Relaxed structures from a DFT study of cyclo[CCCH2CHCHCHCH2CH] adsorbed on Rh(111)

They can include metastable forms and reference structures, such as a clean host or a free molecule. Learned potentials proposed many of the starting structures, and made any amorphous part.

A slab (C8H8Rh64), relaxed in rev-vdW-DF2 with the first 32 atoms held:
80
Lattice="10.7803 0 0 -5.3901 9.336 0 0 0 22.5" pbc="T T F"
Rh 0 1.556 6
Rh 2.695 1.556 6
Rh 5.39 1.556 6
Rh 8.085 1.556 6
Rh -1.347 3.89 6
Rh 1.347 3.89 6
Rh 4.043 3.89 6
Rh 6.738 3.89 6
Rh -2.695 6.224 6
Rh 0 6.224 6
Rh 2.695 6.224 6
Rh 5.39 6.224 6
Rh -4.043 8.558 6
Rh -1.348 8.558 6
Rh 1.348 8.558 6
Rh 4.043 8.558 6
Rh 1.347 0.778 8.2
Rh 4.043 0.778 8.2
Rh 6.738 0.778 8.2
Rh 9.433 0.778 8.2
Rh 0 3.112 8.2
Rh 2.695 3.112 8.2
Rh 5.39 3.112 8.2
Rh 8.085 3.112 8.2
Rh -1.347 5.446 8.2
Rh 1.347 5.446 8.2
Rh 4.043 5.446 8.2
Rh 6.738 5.446 8.2
Rh -2.695 7.78 8.2
Rh 0 7.78 8.2
Rh 2.695 7.78 8.2
Rh 5.39 7.78 8.2
Rh -0.007 4.653 10.339
Rh -1.355 6.999 10.342
Rh 2.694 0.007 10.361
Rh 1.338 2.347 10.368
Rh 4.036 2.345 10.366
Rh 6.738 2.341 10.368
Rh 9.429 2.333 10.366
Rh -2.695 4.685 10.38
Rh 2.675 4.681 10.394
Rh 5.381 4.678 10.375
Rh 1.368 7.014 10.372
Rh 4.035 7.002 10.38
Rh 6.739 6.998 10.38
Rh 0.005 9.331 10.384
Rh 2.672 9.33 10.4
Rh 5.373 9.333 10.366
Rh 0.007 6.234 12.443
Rh -0.012 1.541 12.522
Rh 2.677 1.579 12.528
Rh 5.391 1.584 12.53
Rh 8.073 1.575 12.538
Rh 4.044 3.896 12.539
Rh 6.721 3.908 12.54
Rh 5.42 6.231 12.548
Rh -4.054 8.572 12.53
Rh -1.404 8.633 12.502
Rh 4.05 8.57 12.526
Rh -1.381 3.88 12.618
Rh 2.687 6.221 12.621
Rh 1.351 3.864 12.657
Rh -2.662 6.265 12.745
Rh 1.273 8.536 12.766
C -0.538 4.976 14.098
C -1.129 6.254 14.163
C 0.675 4.37 14.628
C 2.372 6.4 14.718
C 1.818 7.762 14.776
C 0.465 8.214 14.826
H 3.429 6.438 15.023
H 2.558 8.525 15.049
H 0.513 3.384 15.089
C -0.79 7.372 15.139
H -1.645 8.067 15.195
H 0.356 9.233 15.213
C 1.699 5.202 15.395
H 2.506 4.506 15.675
H -0.677 6.949 16.158
H 1.242 5.537 16.352

A slab (C8H8Rh64), relaxed in rev-vdW-DF2 with the first 32 atoms held:
80
Lattice="10.7803 0 0 -5.3901 9.336 0 0 0 22.5" pbc="T T F"
Rh 0 1.556 6
Rh 2.695 1.556 6
Rh 5.39 1.556 6
Rh 8.085 1.556 6
Rh -1.347 3.89 6
Rh 1.347 3.89 6
Rh 4.043 3.89 6
Rh 6.738 3.89 6
Rh -2.695 6.224 6
Rh 0 6.224 6
Rh 2.695 6.224 6
Rh 5.39 6.224 6
Rh -4.043 8.558 6
Rh -1.348 8.558 6
Rh 1.348 8.558 6
Rh 4.043 8.558 6
Rh 1.347 0.778 8.2
Rh 4.043 0.778 8.2
Rh 6.738 0.778 8.2
Rh 9.433 0.778 8.2
Rh 0 3.112 8.2
Rh 2.695 3.112 8.2
Rh 5.39 3.112 8.2
Rh 8.085 3.112 8.2
Rh -1.347 5.446 8.2
Rh 1.347 5.446 8.2
Rh 4.043 5.446 8.2
Rh 6.738 5.446 8.2
Rh -2.695 7.78 8.2
Rh 0 7.78 8.2
Rh 2.695 7.78 8.2
Rh 5.39 7.78 8.2
Rh 1.336 2.343 10.344
Rh 0.019 0.014 10.405
Rh 5.383 0.009 10.376
Rh 8.089 0.004 10.366
Rh 4.053 2.344 10.368
Rh 6.723 2.326 10.389
Rh 9.431 2.327 10.378
Rh -0.021 4.665 10.35
Rh 2.694 4.662 10.37
Rh 5.382 4.666 10.376
Rh 8.07 4.665 10.365
Rh -1.359 7.011 10.369
Rh 1.34 7.001 10.366
Rh 4.044 7.008 10.369
Rh 6.729 7.013 10.376
Rh -2.698 9.335 10.371
Rh 8.078 1.544 12.543
Rh 2.698 1.585 12.488
Rh -1.393 3.897 12.523
Rh 6.707 3.876 12.537
Rh -2.717 6.193 12.518
Rh -0.014 6.216 12.527
Rh 2.689 6.249 12.536
Rh 5.373 6.22 12.538
Rh 1.365 8.542 12.521
Rh 4.047 8.555 12.544
Rh 1.291 3.954 12.581
Rh -1.353 8.549 12.559
Rh 5.404 1.489 12.712
Rh -0.036 1.557 12.675
Rh 4.024 3.906 12.668
Rh -4.012 8.57 12.658
C 1.795 2.746 14.091
C 3.186 2.834 14.174
C 0.782 1.869 14.644
C -1.704 9.079 14.598
C 4.593 0.904 14.714
C -3.191 8.967 14.659
H -1.214 8.15 14.941
H -3.42 7.945 15.003
H 5.555 0.61 15.16
C 4.069 2.237 15.239
H -0.049 2.38 15.153
C 1.239 0.602 15.365
H 4.918 2.905 15.446
H 0.332 0.027 15.604
H 3.512 2.104 16.187
H 1.678 0.895 16.344

A slab (C8H8Rh64), relaxed in rev-vdW-DF2 with the first 32 atoms held:
80
Lattice="10.7803 0 0 -5.3901 9.336 0 0 0 22.5" pbc="T T F"
Rh 0 1.556 6
Rh 2.695 1.556 6
Rh 5.39 1.556 6
Rh 8.085 1.556 6
Rh -1.347 3.89 6
Rh 1.347 3.89 6
Rh 4.043 3.89 6
Rh 6.738 3.89 6
Rh -2.695 6.224 6
Rh 0 6.224 6
Rh 2.695 6.224 6
Rh 5.39 6.224 6
Rh -4.043 8.558 6
Rh -1.348 8.558 6
Rh 1.348 8.558 6
Rh 4.043 8.558 6
Rh 1.347 0.778 8.2
Rh 4.043 0.778 8.2
Rh 6.738 0.778 8.2
Rh 9.433 0.778 8.2
Rh 0 3.112 8.2
Rh 2.695 3.112 8.2
Rh 5.39 3.112 8.2
Rh 8.085 3.112 8.2
Rh -1.347 5.446 8.2
Rh 1.347 5.446 8.2
Rh 4.043 5.446 8.2
Rh 6.738 5.446 8.2
Rh -2.695 7.78 8.2
Rh 0 7.78 8.2
Rh 2.695 7.78 8.2
Rh 5.39 7.78 8.2
Rh 5.379 4.678 10.344
Rh 4.021 7.001 10.35
Rh 2.697 0.007 10.369
Rh 5.381 0.013 10.376
Rh 8.073 0.011 10.369
Rh 10.772 0.001 10.366
Rh 1.351 2.339 10.366
Rh 4.061 2.349 10.405
Rh 6.735 2.334 10.372
Rh 9.426 2.344 10.376
Rh -2.685 4.678 10.368
Rh -0.014 4.661 10.389
Rh 2.694 4.662 10.378
Rh -1.355 7.001 10.375
Rh 1.333 7 10.365
Rh 6.737 6.997 10.369
Rh 0.017 1.542 12.522
Rh 2.699 1.555 12.544
Rh 1.341 3.879 12.543
Rh 6.74 3.922 12.489
Rh -0.03 6.212 12.536
Rh 2.649 6.233 12.523
Rh 1.326 8.529 12.519
Rh -4.049 8.586 12.536
Rh -1.364 8.556 12.538
Rh 4.028 8.552 12.527
Rh 8.08 1.549 12.561
Rh 5.333 6.292 12.578
Rh 5.421 1.571 12.66
Rh -1.334 3.826 12.713
Rh 4.007 3.893 12.674
Rh -2.713 6.243 12.666
C 5.838 5.089 14.09
C 7.228 5.176 14.173
C 7.727 2.087 14.599
C 4.823 4.214 14.643
C 6.24 1.976 14.662
C 8.634 3.248 14.716
H 8.216 1.158 14.942
H 6.009 0.954 15.007
H -1.184 2.954 15.162
C 8.112 4.582 15.239
H 3.992 4.726 15.15
C 5.279 2.948 15.366
H -1.82 5.25 15.445
H 4.372 2.371 15.603
H 7.555 4.452 16.188
H 5.715 3.241 16.346
